Relaxed surfaces of Cs4B5C25 (Amm2)

Miller indices refer to the conventional cell with roughly a = 6.0 Å, b = 7.6 Å, c = 22.0 Å. A slab's termination, or an adsorbate's site, needn't be the most stable one. Unless it was free, the lattice is the bulk crystal's, which may come from another functional.

A (100) slab (10 B, 50 C and 8 Cs atoms), relaxed in r2SCAN with the first 4 atoms held:
68
Lattice="7.6286 0 0 3.8143 11.0115 0 0 0 28.4735" pbc="T T F"
Cs 3.814 1.764 14.237
Cs 7.629 3.827 14.237
Cs 3.814 6.599 14.237
Cs 7.629 8.697 14.237
Cs 3.814 1.639 8.479
Cs 3.814 6.84 8.517
C 7.629 3.043 11.136
C 1.317 0.757 11.204
C 6.311 0.757 11.204
C 2.537 1.517 11.24
C 5.092 1.517 11.24
B 7.629 1.521 11.169
C 2.494 2.96 11.217
C 5.134 2.96 11.217
B 3.814 3.721 11.229
C 6.36 3.724 11.164
C 8.898 3.724 11.164
C 3.814 5.248 11.238
C 6.311 5.162 11.194
C 8.946 5.162 11.194
C 2.54 5.926 11.243
C 5.089 5.926 11.243
B 7.629 5.927 11.185
C 7.629 7.452 11.186
C 6.358 8.131 11.201
C 8.899 8.131 11.201
C 6.308 9.57 11.199
C 8.949 9.57 11.199
C 3.814 9.654 11.23
C 5.084 10.331 11.214
B 7.629 10.327 11.206
C 10.173 10.331 11.214
C 3.814 0.836 11.262
C 5.134 7.37 11.263
C 10.123 7.37 11.263
B 3.814 8.137 11.288
B 7.629 1.49 17.243
C 7.629 3.011 17.208
C 6.353 3.694 17.224
C 8.904 3.694 17.224
C 6.308 5.137 17.242
C 8.949 5.137 17.242
B 7.629 5.898 17.238
C 7.629 7.425 17.245
C 6.354 8.103 17.243
C 8.904 8.103 17.243
C 6.307 9.547 17.224
C 8.95 9.547 17.224
B 7.629 10.311 17.212
C 1.32 0.733 17.266
C 6.309 0.733 17.266
C 3.814 0.816 17.294
C 2.542 1.493 17.291
C 5.087 1.493 17.291
C 2.497 2.934 17.272
C 5.132 2.934 17.272
B 3.814 3.699 17.29
C 3.814 5.223 17.296
C 2.545 5.902 17.29
C 5.083 5.902 17.29
C 5.131 7.341 17.293
C 10.126 7.341 17.293
B 3.814 8.107 17.311
C 3.814 9.629 17.278
C 5.083 10.308 17.261
C 10.174 10.308 17.261
Cs 7.629 3.795 19.988
Cs 7.629 8.995 19.971
